Relaxed surfaces of Ni (Fm-3m)

Miller indices refer to the conventional cell with roughly a = 3.5 Å. A slab's termination, or an adsorbate's site, needn't be the most stable one. Unless it was free, the lattice is the bulk crystal's, which may come from another functional.

A (111) slab with O added as an adsorbate (Ni35O, net moment 26.9 μB), relaxed in r2SCAN with the first 21 atoms held:
36
Lattice="-1.2298 6.3901 0 -6.1488 2.13 0 0 0 22.0128" pbc="T T F"
Ni 0 0 5.764
Ni -3.689 2.13 5.764
Ni -1.23 2.13 5.764
Ni -4.919 4.26 5.764
Ni -2.46 4.26 5.764
Ni -6.149 6.39 5.764
Ni -3.689 6.39 5.764
Ni -2.46 1.42 7.747
Ni -6.149 3.55 7.747
Ni -3.689 3.55 7.747
Ni -1.23 3.55 7.747
Ni -4.919 5.68 7.747
Ni -2.46 5.68 7.747
Ni -6.149 7.81 7.747
Ni -1.23 0.71 9.756
Ni -4.919 2.84 9.756
Ni -2.46 2.84 9.756
Ni -6.149 4.97 9.756
Ni -3.689 4.97 9.756
Ni -1.23 4.97 9.756
Ni -4.919 7.1 9.756
Ni -0.006 0.016 11.765
Ni -3.689 2.13 11.753
Ni -1.229 2.137 11.765
Ni -4.925 4.257 11.765
Ni -2.442 4.257 11.765
Ni -6.143 6.387 11.765
Ni -3.7 6.376 11.765
Ni -2.497 1.394 13.727
Ni -3.648 3.531 13.727
Ni -2.46 5.68 13.708
Ni -6.153 7.855 13.727
Ni -6.146 3.515 13.819
Ni -1.262 3.566 13.819
Ni -4.89 5.7 13.819
O -6.149 4.97 14.918

A (111) slab with O added as an adsorbate (Ni35O, net moment 27 μB), relaxed in r2SCAN with the first 21 atoms held:
36
Lattice="-1.2298 6.3901 0 -6.1488 2.13 0 0 0 22.0128" pbc="T T F"
Ni 0 0 5.764
Ni -3.689 2.13 5.764
Ni -1.23 2.13 5.764
Ni -4.919 4.26 5.764
Ni -2.46 4.26 5.764
Ni -6.149 6.39 5.764
Ni -3.689 6.39 5.764
Ni -2.46 1.42 7.747
Ni -6.149 3.55 7.747
Ni -3.689 3.55 7.747
Ni -1.23 3.55 7.747
Ni -4.919 5.68 7.747
Ni -2.46 5.68 7.747
Ni -6.149 7.81 7.747
Ni -1.23 0.71 9.756
Ni -4.919 2.84 9.756
Ni -2.46 2.84 9.756
Ni -6.149 4.97 9.756
Ni -3.689 4.97 9.756
Ni -1.23 4.97 9.756
Ni -4.919 7.1 9.756
Ni -4.919 4.26 11.742
Ni -0.006 0.007 11.766
Ni -3.684 2.143 11.766
Ni -1.221 2.119 11.766
Ni -2.463 4.251 11.766
Ni -6.139 6.392 11.766
Ni -3.704 6.388 11.766
Ni -2.46 1.42 13.727
Ni -1.265 3.561 13.725
Ni -2.432 5.705 13.725
Ni -6.141 7.774 13.725
Ni -6.169 3.531 13.826
Ni -3.663 3.543 13.826
Ni -4.926 5.707 13.826
O -4.919 4.26 14.947
